Relaxed structures from a DFT study of HF adsorbed on AlN(0001), with NH2 on three in four of the top Al atoms and NH3 on the rest

They can include metastable forms and reference structures, such as a clean host or a free molecule. Learned potentials proposed many of the starting structures, and made any amorphous part.

A slab (Al48FH37N60), relaxed in r2SCAN+rVV10 with the first 57 atoms held:
146
Lattice="10.7517 0 0 -5.3759 9.3113 0 0 0 29" pbc="T T F"
H 1.787 0.009 5
H -0.886 1.552 5
H 1.786 3.095 5
H 7.163 3.113 5
H 4.49 4.656 5
H 1.787 6.216 5
H 7.163 6.199 5
H -0.885 7.759 5
H 1.787 9.303 5
N 7.169 0.002 6.022
N 4.48 1.552 6.023
N 9.854 1.552 6.022
N 1.793 3.106 6.022
N 7.169 3.103 6.022
N -0.896 4.656 6.023
N 4.478 4.656 6.022
N -3.583 6.209 6.023
N 1.793 6.206 6.022
N -0.897 7.76 6.023
N 4.48 7.759 6.023
N -3.583 9.31 6.023
Al 3.621 0.063 6.587
Al 0.896 1.552 6.617
Al 6.199 1.552 6.587
Al 3.62 3.041 6.587
Al -1.755 3.167 6.587
Al 0.823 4.656 6.587
Al 6.272 4.656 6.617
Al -1.755 6.144 6.587
Al 3.62 6.271 6.587
Al 0.896 7.76 6.617
Al 6.199 7.759 6.587
Al 3.621 9.248 6.587
N 3.584 0 8.482
N 8.96 0 8.482
N 0.896 1.552 8.482
N 6.272 1.552 8.482
N -1.792 3.104 8.482
N 3.584 3.104 8.482
N 0.896 4.656 8.482
N 6.272 4.656 8.482
N -1.792 6.207 8.482
N 3.584 6.207 8.482
N -4.48 7.759 8.482
N 0.896 7.759 8.482
Al 1.792 0 9.07
Al 7.168 0 9.07
Al -0.896 1.552 9.07
Al 4.48 1.552 9.07
Al 1.792 3.104 9.07
Al 7.168 3.104 9.07
Al -0.896 4.656 9.07
Al 4.48 4.656 9.07
Al -3.584 6.207 9.07
Al 1.792 6.207 9.07
Al -0.896 7.759 9.07
Al 4.48 7.759 9.07
N 1.789 0.007 10.948
N 1.788 6.211 10.948
N 7.166 6.201 10.944
N -0.89 7.759 10.947
N 7.163 -0.001 10.952
N -0.892 1.554 10.953
N 4.48 1.552 10.957
N 1.792 3.099 10.952
N 7.167 3.103 10.952
N -0.895 4.652 10.957
N 4.484 4.653 10.953
N 4.478 7.763 10.953
Al 3.579 6.207 11.548
Al -4.473 7.759 11.549
Al 8.953 0.009 11.564
Al 0.895 1.554 11.589
Al 6.273 1.553 11.578
Al 3.581 3.101 11.565
Al 8.956 3.099 11.574
Al 0.902 4.654 11.565
Al 6.277 4.651 11.574
Al -1.793 6.21 11.554
Al 0.896 7.761 11.582
Al -1.794 9.307 11.562
N 8.952 0.005 13.447
N 0.906 4.656 13.446
N -1.794 6.207 13.427
N 3.583 6.208 13.428
N -4.475 7.754 13.421
N -1.798 9.302 13.436
N 0.895 1.558 13.471
N 6.266 1.556 13.463
N 3.584 3.108 13.457
N 8.957 3.101 13.461
N 6.271 4.651 13.453
N 0.899 7.76 13.462
Al 4.469 1.545 14.023
Al -0.895 4.66 13.986
Al 4.484 4.657 14.005
Al 4.486 7.766 13.957
Al 7.159 0.003 14.092
Al 9.856 1.549 14.091
Al 1.79 3.105 14.099
Al 7.166 3.106 14.108
Al -3.58 6.21 14.059
Al 1.792 6.214 14.069
Al -0.9 7.75 14.07
Al -3.586 9.303 14.066
N 1.795 0.027 15.917
N 7.05 0.036 15.933
N 4.378 1.375 15.923
N 9.882 1.42 15.938
N 7.233 3.207 15.944
N -0.846 4.731 15.919
N 4.495 4.853 15.908
N 1.909 6.238 15.932
N 7.06 6.169 15.913
N -0.862 7.624 15.925
N 4.513 7.794 15.9
N 1.72 3.127 15.956
H 3.462 0.932 16.138
H 5.314 5.438 16.126
H 5.101 0.697 16.169
H 7.173 5.19 16.199
H 3.675 5.4 16.186
H -0.793 5.741 16.182
H 5.362 7.312 16.23
H 4.554 8.781 16.193
H 0.934 0.453 16.253
H 1.697 2.188 16.34
H -0.017 4.215 16.252
H -1.699 4.329 16.309
H 3.669 7.337 16.268
H -0.055 8.148 16.258
H 7.041 0.937 16.393
H 9.015 1.179 16.399
H 7.984 2.693 16.382
H 1.752 5.328 16.354
H -2.983 6.658 16.444
H 1.202 6.817 16.367
H -1.638 8.045 16.419
H -3.529 8.457 16.409
H -0.37 2.091 16.506
H 2.494 3.545 16.461
H 4.522 2.158 16.625
H 6.446 3.195 16.595
H 2.07 8.665 16.562
H 4.6 4.062 16.666
F 4.851 3.166 17.684

A slab (Al48FH37N60), relaxed in r2SCAN+rVV10 with the first 57 atoms held:
146
Lattice="10.7517 0 0 -5.3759 9.3113 0 0 0 29" pbc="T T F"
H 1.787 0.009 5
H -0.886 1.552 5
H 1.786 3.095 5
H 7.163 3.113 5
H 4.49 4.656 5
H 1.787 6.216 5
H 7.163 6.199 5
H -0.885 7.759 5
H 1.787 9.303 5
N 7.169 0.002 6.022
N 4.48 1.552 6.023
N 9.854 1.552 6.022
N 1.793 3.106 6.022
N 7.169 3.103 6.022
N -0.896 4.656 6.023
N 4.478 4.656 6.022
N -3.583 6.209 6.023
N 1.793 6.206 6.022
N -0.897 7.76 6.023
N 4.48 7.759 6.023
N -3.583 9.31 6.023
Al 3.621 0.063 6.587
Al 0.896 1.552 6.617
Al 6.199 1.552 6.587
Al 3.62 3.041 6.587
Al -1.755 3.167 6.587
Al 0.823 4.656 6.587
Al 6.272 4.656 6.617
Al -1.755 6.144 6.587
Al 3.62 6.271 6.587
Al 0.896 7.76 6.617
Al 6.199 7.759 6.587
Al 3.621 9.248 6.587
N 3.584 0 8.482
N 8.96 0 8.482
N 0.896 1.552 8.482
N 6.272 1.552 8.482
N -1.792 3.104 8.482
N 3.584 3.104 8.482
N 0.896 4.656 8.482
N 6.272 4.656 8.482
N -1.792 6.207 8.482
N 3.584 6.207 8.482
N -4.48 7.759 8.482
N 0.896 7.759 8.482
Al 1.792 0 9.07
Al 7.168 0 9.07
Al -0.896 1.552 9.07
Al 4.48 1.552 9.07
Al 1.792 3.104 9.07
Al 7.168 3.104 9.07
Al -0.896 4.656 9.07
Al 4.48 4.656 9.07
Al -3.584 6.207 9.07
Al 1.792 6.207 9.07
Al -0.896 7.759 9.07
Al 4.48 7.759 9.07
N 1.792 0.006 10.947
N -0.889 1.555 10.948
N 7.166 6.199 10.948
N -0.892 7.76 10.946
N 4.479 1.554 10.957
N 1.792 3.103 10.954
N 7.162 3.106 10.951
N -0.896 4.656 10.956
N 4.484 4.653 10.954
N 1.791 6.209 10.951
N 4.482 7.756 10.953
N 1.791 9.308 10.952
Al 8.965 0.004 11.549
Al 0.9 1.555 11.581
Al 6.271 1.554 11.564
Al 3.582 3.107 11.579
Al 8.953 3.101 11.56
Al 0.899 4.655 11.568
Al 6.27 4.654 11.59
Al -1.794 6.214 11.561
Al 3.584 6.201 11.565
Al -4.469 7.759 11.552
Al 0.893 7.755 11.572
Al -1.792 9.308 11.566
N 8.971 0.002 13.427
N 8.948 3.102 13.436
N -1.791 6.219 13.438
N 3.587 6.207 13.449
N -4.465 7.76 13.426
N -1.792 9.303 13.442
N 6.273 1.542 13.451
N 0.898 1.557 13.46
N 3.579 3.103 13.466
N 0.892 4.663 13.454
N 6.269 4.653 13.473
N 0.899 7.758 13.45
Al 4.482 1.539 14.028
Al -0.911 4.657 13.981
Al 4.498 7.76 13.969
Al 1.801 9.309 14.009
Al 1.794 0.004 14.064
Al -0.894 1.56 14.065
Al 1.78 3.109 14.094
Al 7.164 3.097 14.099
Al 4.478 4.652 14.099
Al -3.581 6.208 14.066
Al 1.796 6.212 14.071
Al -0.886 7.763 14.084
N 1.828 0.096 15.914
N 9.851 1.514 15.925
N 4.348 1.557 15.934
N 1.614 3.195 15.934
N 4.49 4.616 15.941
N -1.009 4.676 15.917
N 7.089 6.249 15.926
N 1.896 6.339 15.917
N -0.85 7.7 15.937
N 4.649 7.78 15.91
N 2.023 9.194 15.897
N 7.171 3.151 15.95
H 3.435 1.107 16.145
H 5.531 7.264 16.142
H 2.073 8.17 16.07
H 8.31 0.266 16.151
H -0.089 2.045 16.243
H 4.309 2.537 16.214
H 6.288 3.57 16.244
H -1.895 4.215 16.201
H -0.99 5.658 16.238
H 4.716 8.755 16.235
H 1.044 0.589 16.322
H -0.22 4.149 16.3
H 7.082 5.318 16.33
H 9.077 1.999 16.366
H 1.764 4.1 16.357
H 2.631 5.801 16.355
H -2.862 6.695 16.362
H 3.864 7.327 16.369
H -0.03 8.043 16.422
H -1.59 8.23 16.386
H -3.504 8.537 16.43
H 7.191 2.298 16.501
H 3.72 4.276 16.496
H 5.072 5.211 16.513
H 1.082 6.342 16.517
H 5.042 1.128 16.624
H 1.984 2.486 16.552
H 6.718 0.256 16.689
F 5.936 0.67 17.711

A slab (Al48FH37N60), relaxed in r2SCAN+rVV10 with the first 57 atoms held:
146
Lattice="10.7517 0 0 -5.3759 9.3113 0 0 0 29" pbc="T T F"
H 1.787 0.009 5
H -0.886 1.552 5
H 1.786 3.095 5
H 7.163 3.113 5
H 4.49 4.656 5
H 1.787 6.216 5
H 7.163 6.199 5
H -0.885 7.759 5
H 1.787 9.303 5
N 7.169 0.002 6.022
N 4.48 1.552 6.023
N 9.854 1.552 6.022
N 1.793 3.106 6.022
N 7.169 3.103 6.022
N -0.896 4.656 6.023
N 4.478 4.656 6.022
N -3.583 6.209 6.023
N 1.793 6.206 6.022
N -0.897 7.76 6.023
N 4.48 7.759 6.023
N -3.583 9.31 6.023
Al 3.621 0.063 6.587
Al 0.896 1.552 6.617
Al 6.199 1.552 6.587
Al 3.62 3.041 6.587
Al -1.755 3.167 6.587
Al 0.823 4.656 6.587
Al 6.272 4.656 6.617
Al -1.755 6.144 6.587
Al 3.62 6.271 6.587
Al 0.896 7.76 6.617
Al 6.199 7.759 6.587
Al 3.621 9.248 6.587
N 3.584 0 8.482
N 8.96 0 8.482
N 0.896 1.552 8.482
N 6.272 1.552 8.482
N -1.792 3.104 8.482
N 3.584 3.104 8.482
N 0.896 4.656 8.482
N 6.272 4.656 8.482
N -1.792 6.207 8.482
N 3.584 6.207 8.482
N -4.48 7.759 8.482
N 0.896 7.759 8.482
Al 1.792 0 9.07
Al 7.168 0 9.07
Al -0.896 1.552 9.07
Al 4.48 1.552 9.07
Al 1.792 3.104 9.07
Al 7.168 3.104 9.07
Al -0.896 4.656 9.07
Al 4.48 4.656 9.07
Al -3.584 6.207 9.07
Al 1.792 6.207 9.07
Al -0.896 7.759 9.07
Al 4.48 7.759 9.07
N 1.79 0.009 10.945
N 1.794 6.212 10.949
N 7.162 6.202 10.944
N -0.891 7.758 10.944
N 7.164 -0.001 10.954
N -0.893 1.55 10.953
N 4.482 1.555 10.956
N 1.788 3.103 10.953
N 7.168 3.107 10.954
N -0.894 4.653 10.957
N 4.483 4.651 10.951
N 4.478 7.76 10.957
Al -1.798 6.21 11.549
Al -4.472 7.763 11.55
Al 8.956 0.003 11.567
Al 0.894 1.555 11.585
Al 6.275 1.556 11.57
Al 3.577 3.105 11.571
Al 8.96 3.097 11.57
Al 0.903 4.661 11.568
Al 6.27 4.654 11.583
Al 3.586 6.199 11.565
Al 0.896 7.757 11.574
Al -1.793 9.308 11.552
N -1.802 6.212 13.421
N 3.599 6.196 13.448
N -4.466 7.769 13.422
N -1.79 9.304 13.424
N 0.891 1.557 13.465
N 6.276 1.559 13.459
N -1.785 3.098 13.457
N 3.57 3.096 13.456
N 0.904 4.677 13.453
N 6.27 4.655 13.461
N 0.894 7.756 13.451
N 3.574 9.306 13.456
Al 4.479 1.54 13.991
Al -0.897 4.668 13.974
Al 4.497 7.755 13.971
Al 1.801 0.007 14.06
Al 9.853 1.541 14.099
Al 1.773 3.113 14.087
Al 7.179 3.118 14.095
Al 4.485 4.635 14.086
Al -3.587 6.215 14.058
Al 1.812 6.229 14.087
Al -0.902 7.754 14.051
Al 1.775 9.301 14.06
N 1.89 0.129 15.911
N 7.158 0.12 15.944
N -0.799 1.442 15.946
N 4.357 1.525 15.917
N 1.601 3.214 15.928
N 7.282 3.208 15.937
N 4.539 4.478 15.928
N -0.926 4.788 15.903
N 7.056 6.243 15.916
N 1.988 6.383 15.915
N -0.829 7.646 15.895
N 4.641 7.763 15.902
H 3.418 1.102 16.13
H 7.352 1.108 16.106
H -0.848 5.804 16.149
H 4.414 2.498 16.236
H -1.823 4.428 16.238
H 7.076 5.278 16.244
H 5.496 7.208 16.151
H 0.046 8.009 16.249
H 4.754 8.736 16.214
H 1.043 0.571 16.259
H -0.161 2.124 16.346
H 1.775 4.121 16.341
H -0.16 4.237 16.294
H 3.798 7.346 16.304
H 2.559 8.899 16.315
H 3.694 4.257 16.434
H 2.677 5.807 16.375
H -2.918 6.685 16.391
H -3.412 8.579 16.436
H 5.03 0.985 16.455
H 1.948 2.496 16.548
H 8.008 2.772 16.483
H 6.439 3.298 16.489
H 5.106 5.097 16.491
H -1.519 8.132 16.452
H 9.188 1.303 16.586
H 1.235 6.568 16.561
H 6.371 0.005 17.162
F 5.823 0.042 18.03

A slab (Al48FH37N60), relaxed in r2SCAN+rVV10 with the first 57 atoms held:
146
Lattice="10.7517 0 0 -5.3759 9.3113 0 0 0 29" pbc="T T F"
H 1.787 0.009 5
H -0.886 1.552 5
H 1.786 3.095 5
H 7.163 3.113 5
H 4.49 4.656 5
H 1.787 6.216 5
H 7.163 6.199 5
H -0.885 7.759 5
H 1.787 9.303 5
N 7.169 0.002 6.022
N 4.48 1.552 6.023
N 9.854 1.552 6.022
N 1.793 3.106 6.022
N 7.169 3.103 6.022
N -0.896 4.656 6.023
N 4.478 4.656 6.022
N -3.583 6.209 6.023
N 1.793 6.206 6.022
N -0.897 7.76 6.023
N 4.48 7.759 6.023
N -3.583 9.31 6.023
Al 3.621 0.063 6.587
Al 0.896 1.552 6.617
Al 6.199 1.552 6.587
Al 3.62 3.041 6.587
Al -1.755 3.167 6.587
Al 0.823 4.656 6.587
Al 6.272 4.656 6.617
Al -1.755 6.144 6.587
Al 3.62 6.271 6.587
Al 0.896 7.76 6.617
Al 6.199 7.759 6.587
Al 3.621 9.248 6.587
N 3.584 0 8.482
N 8.96 0 8.482
N 0.896 1.552 8.482
N 6.272 1.552 8.482
N -1.792 3.104 8.482
N 3.584 3.104 8.482
N 0.896 4.656 8.482
N 6.272 4.656 8.482
N -1.792 6.207 8.482
N 3.584 6.207 8.482
N -4.48 7.759 8.482
N 0.896 7.759 8.482
Al 1.792 0 9.07
Al 7.168 0 9.07
Al -0.896 1.552 9.07
Al 4.48 1.552 9.07
Al 1.792 3.104 9.07
Al 7.168 3.104 9.07
Al -0.896 4.656 9.07
Al 4.48 4.656 9.07
Al -3.584 6.207 9.07
Al 1.792 6.207 9.07
Al -0.896 7.759 9.07
Al 4.48 7.759 9.07
N -0.892 1.551 10.949
N 1.79 3.103 10.949
N 4.484 4.65 10.95
N 7.165 6.201 10.946
N -0.889 7.76 10.949
N 1.793 0.005 10.95
N 4.482 1.553 10.958
N 7.169 3.107 10.952
N -0.894 4.656 10.958
N 1.791 6.212 10.951
N 4.477 7.757 10.954
N 1.787 9.309 10.952
Al -4.477 7.756 11.544
Al 8.954 0.004 11.559
Al 0.896 1.558 11.573
Al 6.278 1.555 11.574
Al 3.579 3.105 11.573
Al 8.96 3.099 11.567
Al 0.903 4.658 11.568
Al 6.271 4.652 11.582
Al -1.794 6.213 11.558
Al 3.582 6.195 11.561
Al 0.898 7.759 11.588
Al -1.786 9.309 11.557
N -1.798 6.217 13.435
N 3.591 6.19 13.441
N -4.477 7.759 13.422
N -1.792 9.306 13.443
N 3.579 9.309 13.439
N 0.899 1.551 13.451
N 6.278 1.561 13.456
N -1.78 3.098 13.45
N 3.57 3.097 13.455
N 0.904 4.665 13.45
N 6.272 4.655 13.46
N 0.897 7.759 13.471
Al 1.797 -0.001 13.995
Al 4.475 1.549 14.01
Al -0.893 4.665 13.979
Al 4.478 7.753 13.955
Al 7.166 0.006 14.091
Al 9.858 1.54 14.076
Al 1.776 3.104 14.101
Al 7.18 3.115 14.093
Al 4.484 4.635 14.086
Al 1.804 6.215 14.083
Al 7.165 6.206 14.06
Al -0.896 7.756 14.087
N 7.09 0.025 15.932
N 9.942 1.373 15.918
N 4.603 1.569 15.914
N 1.593 3.138 15.931
N 7.363 3.219 15.93
N 4.532 4.476 15.921
N -0.923 4.752 15.908
N 1.938 6.33 15.928
N 7.066 6.258 15.924
N -0.859 7.678 15.944
N 4.478 7.681 15.892
N -3.745 9.224 15.896
H 0.698 0.349 16.053
H 4.885 2.533 16.127
H 5.384 0.947 16.155
H -1.83 4.369 16.212
H -0.844 5.748 16.195
H 5.296 7.137 16.211
H 3.588 7.232 16.168
H -3.828 8.251 16.195
H 1.754 4.044 16.35
H -0.159 4.183 16.284
H 7.006 5.299 16.257
H -0.029 8.174 16.264
H 4.509 8.623 16.283
H -0.253 2.052 16.427
H 8.053 2.631 16.374
H 3.738 4.082 16.408
H 2.537 5.666 16.399
H -2.848 6.607 16.378
H 7.254 0.856 16.478
H 9.131 1.1 16.452
H 6.564 3.32 16.538
H 5.025 5.098 16.543
H 1.119 6.495 16.498
H -1.606 8.117 16.47
H 1.98 8.514 16.457
H 3.829 1.372 16.619
H 1.962 2.449 16.589
H 2.225 0.419 16.652
F 2.825 1.167 17.693

A slab (Al48FH37N60), relaxed in r2SCAN+rVV10 with the first 57 atoms held:
146
Lattice="10.7517 0 0 -5.3759 9.3113 0 0 0 29" pbc="T T F"
H 1.787 0.009 5
H -0.886 1.552 5
H 1.786 3.095 5
H 7.163 3.113 5
H 4.49 4.656 5
H 1.787 6.216 5
H 7.163 6.199 5
H -0.885 7.759 5
H 1.787 9.303 5
N 7.169 0.002 6.022
N 4.48 1.552 6.023
N 9.854 1.552 6.022
N 1.793 3.106 6.022
N 7.169 3.103 6.022
N -0.896 4.656 6.023
N 4.478 4.656 6.022
N -3.583 6.209 6.023
N 1.793 6.206 6.022
N -0.897 7.76 6.023
N 4.48 7.759 6.023
N -3.583 9.31 6.023
Al 3.621 0.063 6.587
Al 0.896 1.552 6.617
Al 6.199 1.552 6.587
Al 3.62 3.041 6.587
Al -1.755 3.167 6.587
Al 0.823 4.656 6.587
Al 6.272 4.656 6.617
Al -1.755 6.144 6.587
Al 3.62 6.271 6.587
Al 0.896 7.76 6.617
Al 6.199 7.759 6.587
Al 3.621 9.248 6.587
N 3.584 0 8.482
N 8.96 0 8.482
N 0.896 1.552 8.482
N 6.272 1.552 8.482
N -1.792 3.104 8.482
N 3.584 3.104 8.482
N 0.896 4.656 8.482
N 6.272 4.656 8.482
N -1.792 6.207 8.482
N 3.584 6.207 8.482
N -4.48 7.759 8.482
N 0.896 7.759 8.482
Al 1.792 0 9.07
Al 7.168 0 9.07
Al -0.896 1.552 9.07
Al 4.48 1.552 9.07
Al 1.792 3.104 9.07
Al 7.168 3.104 9.07
Al -0.896 4.656 9.07
Al 4.48 4.656 9.07
Al -3.584 6.207 9.07
Al 1.792 6.207 9.07
Al -0.896 7.759 9.07
Al 4.48 7.759 9.07
N 1.79 0.008 10.944
N 4.482 4.652 10.949
N 7.164 6.204 10.944
N -0.887 7.756 10.945
N -0.893 1.55 10.954
N 4.481 1.553 10.957
N 1.786 3.103 10.951
N 7.169 3.107 10.954
N -0.895 4.653 10.956
N 1.793 6.212 10.953
N 4.476 7.759 10.957
N 1.788 9.31 10.953
Al -4.475 7.763 11.549
Al -1.793 9.303 11.55
Al 8.954 0.004 11.57
Al 0.895 1.554 11.582
Al 6.276 1.553 11.567
Al 3.575 3.106 11.565
Al 8.961 3.098 11.569
Al 0.9 4.661 11.571
Al 6.269 4.657 11.574
Al -1.795 6.21 11.552
Al 3.584 6.199 11.568
Al 0.899 7.759 11.585
N 3.565 3.097 13.448
N -1.8 6.21 13.424
N -4.472 7.766 13.42
N -1.791 9.295 13.422
N 0.895 1.554 13.461
N 6.271 1.563 13.456
N -1.788 3.097 13.459
N 0.895 4.672 13.456
N 6.269 4.66 13.451
N 3.598 6.19 13.452
N 0.902 7.761 13.465
N 3.574 9.309 13.456
Al 4.467 1.54 13.971
Al -0.906 4.663 13.99
Al 4.49 7.754 13.973
Al 1.799 0 14.057
Al 7.159 0.008 14.099
Al 9.861 1.535 14.095
Al 1.771 3.109 14.086
Al 7.167 3.124 14.061
Al 4.487 4.628 14.087
Al -3.586 6.215 14.05
Al 1.809 6.22 14.087
Al -0.895 7.748 14.06
N 1.877 0.08 15.916
N 4.401 1.412 15.902
N 9.887 1.401 15.937
N 1.605 3.142 15.928
N 7.277 3.056 15.944
N 4.531 4.398 15.915
N -0.864 4.774 15.916
N 7.033 6.205 15.895
N 1.98 6.318 15.928
N -0.836 7.609 15.911
N 4.607 7.72 15.903
N 1.646 9.284 15.946
H 8.035 2.394 16.109
H -0.762 5.798 16.132
H 5.447 7.143 16.149
H 1.031 0.544 16.243
H 5.188 0.827 16.213
H 3.493 0.949 16.151
H -0.052 4.237 16.238
H 6.908 5.265 16.245
H 4.743 8.676 16.237
H 4.463 2.35 16.304
H 6.426 2.652 16.316
H 2.676 5.714 16.344
H 3.745 7.332 16.293
H -0.03 8.122 16.261
H 1.918 8.392 16.349
H 1.834 3.985 16.433
H 3.686 4.088 16.372
H -1.672 4.457 16.445
H -1.62 7.975 16.436
H -3.504 8.496 16.39
H 9.147 0.991 16.484
H -0.363 2.085 16.489
H 1.859 2.343 16.492
H 1.182 6.377 16.546
H -2.954 6.558 16.455
H 7.284 0.707 16.583
H 5.064 4.959 16.563
H 7.564 3.795 17.173
F 7.859 4.247 18.042

A slab (Al48FH37N60), relaxed in r2SCAN+rVV10 with the first 57 atoms held:
146
Lattice="10.7517 0 0 -5.3759 9.3113 0 0 0 29" pbc="T T F"
H 1.787 0.009 5
H -0.886 1.552 5
H 1.786 3.095 5
H 7.163 3.113 5
H 4.49 4.656 5
H 1.787 6.216 5
H 7.163 6.199 5
H -0.885 7.759 5
H 1.787 9.303 5
N 7.169 0.002 6.022
N 4.48 1.552 6.023
N 9.854 1.552 6.022
N 1.793 3.106 6.022
N 7.169 3.103 6.022
N -0.896 4.656 6.023
N 4.478 4.656 6.022
N -3.583 6.209 6.023
N 1.793 6.206 6.022
N -0.897 7.76 6.023
N 4.48 7.759 6.023
N -3.583 9.31 6.023
Al 3.621 0.063 6.587
Al 0.896 1.552 6.617
Al 6.199 1.552 6.587
Al 3.62 3.041 6.587
Al -1.755 3.167 6.587
Al 0.823 4.656 6.587
Al 6.272 4.656 6.617
Al -1.755 6.144 6.587
Al 3.62 6.271 6.587
Al 0.896 7.76 6.617
Al 6.199 7.759 6.587
Al 3.621 9.248 6.587
N 3.584 0 8.482
N 8.96 0 8.482
N 0.896 1.552 8.482
N 6.272 1.552 8.482
N -1.792 3.104 8.482
N 3.584 3.104 8.482
N 0.896 4.656 8.482
N 6.272 4.656 8.482
N -1.792 6.207 8.482
N 3.584 6.207 8.482
N -4.48 7.759 8.482
N 0.896 7.759 8.482
Al 1.792 0 9.07
Al 7.168 0 9.07
Al -0.896 1.552 9.07
Al 4.48 1.552 9.07
Al 1.792 3.104 9.07
Al 7.168 3.104 9.07
Al -0.896 4.656 9.07
Al 4.48 4.656 9.07
Al -3.584 6.207 9.07
Al 1.792 6.207 9.07
Al -0.896 7.759 9.07
Al 4.48 7.759 9.07
N 1.788 0.006 10.947
N 7.165 0 10.949
N 4.484 4.652 10.949
N 1.794 6.208 10.947
N 7.163 6.202 10.947
N -0.893 1.552 10.953
N 4.48 1.556 10.956
N 1.785 3.103 10.951
N 7.171 3.108 10.953
N -0.895 4.654 10.955
N -0.892 7.757 10.953
N 4.478 7.76 10.957
Al 3.579 0.003 11.543
Al 8.957 0.005 11.569
Al 0.893 1.555 11.585
Al 6.279 1.558 11.566
Al -1.789 3.101 11.579
Al 3.574 3.111 11.566
Al 0.898 4.659 11.575
Al 6.271 4.652 11.584
Al -1.799 6.2 11.552
Al 3.585 6.199 11.566
Al -4.476 7.759 11.558
Al 0.908 7.757 11.562
N 6.273 1.562 13.45
N 3.566 3.103 13.447
N -1.801 6.21 13.436
N 3.59 6.195 13.445
N -4.473 7.761 13.436
N 0.898 7.757 13.44
N -1.792 9.309 13.427
N 0.899 1.551 13.462
N -1.778 3.105 13.462
N 0.895 4.671 13.456
N 6.273 4.653 13.46
N 3.571 9.31 13.452
Al -0.896 7.755 13.942
Al 4.477 1.559 13.967
Al -0.894 4.663 14.035
Al 4.482 7.756 13.982
Al 1.787 0.001 14.065
Al 7.155 0 14.076
Al -0.891 1.543 14.104
Al 1.774 3.117 14.091
Al 7.186 3.108 14.098
Al 4.486 4.641 14.088
Al 1.801 6.218 14.092
Al 7.159 6.205 14.073
F -0.894 4.791 15.745
N 6.926 0.029 15.921
N 9.888 1.39 15.948
N 4.383 1.575 15.9
N 7.248 3.021 15.946
N 1.729 3.284 15.927
N 4.509 4.458 15.931
N 7.046 6.209 15.934
N 1.926 6.37 15.936
N 4.491 7.748 15.911
N -0.884 7.824 15.895
N -3.476 9.3 15.932
H -0.02 8.374 16.138
H 3.512 1.115 16.215
H 4.411 2.567 16.198
H 7.025 5.242 16.242
H 5.324 7.23 16.228
H 3.621 7.261 16.207
H 4.528 8.73 16.237
H 1.174 0.59 16.316
H 7.091 0.984 16.251
H 0.911 3.765 16.285
H 3.566 4.35 16.297
H -0.841 6.886 16.292
H -1.699 8.33 16.259
H -3.711 8.39 16.318
H 5.168 1.103 16.352
H 8.974 1.513 16.367
H -0.271 2.088 16.384
H 6.418 3.406 16.387
H 8.066 3.448 16.366
H 2.041 5.462 16.374
H 4.986 5.163 16.477
H -2.935 6.597 16.462
H 1.204 6.833 16.464
H 2.115 8.718 16.485
H 1.961 2.545 16.575
H 6.482 2.268 18.31
H 5.139 3.153 18.498
N 5.581 2.282 18.779
H 5.766 2.361 19.772
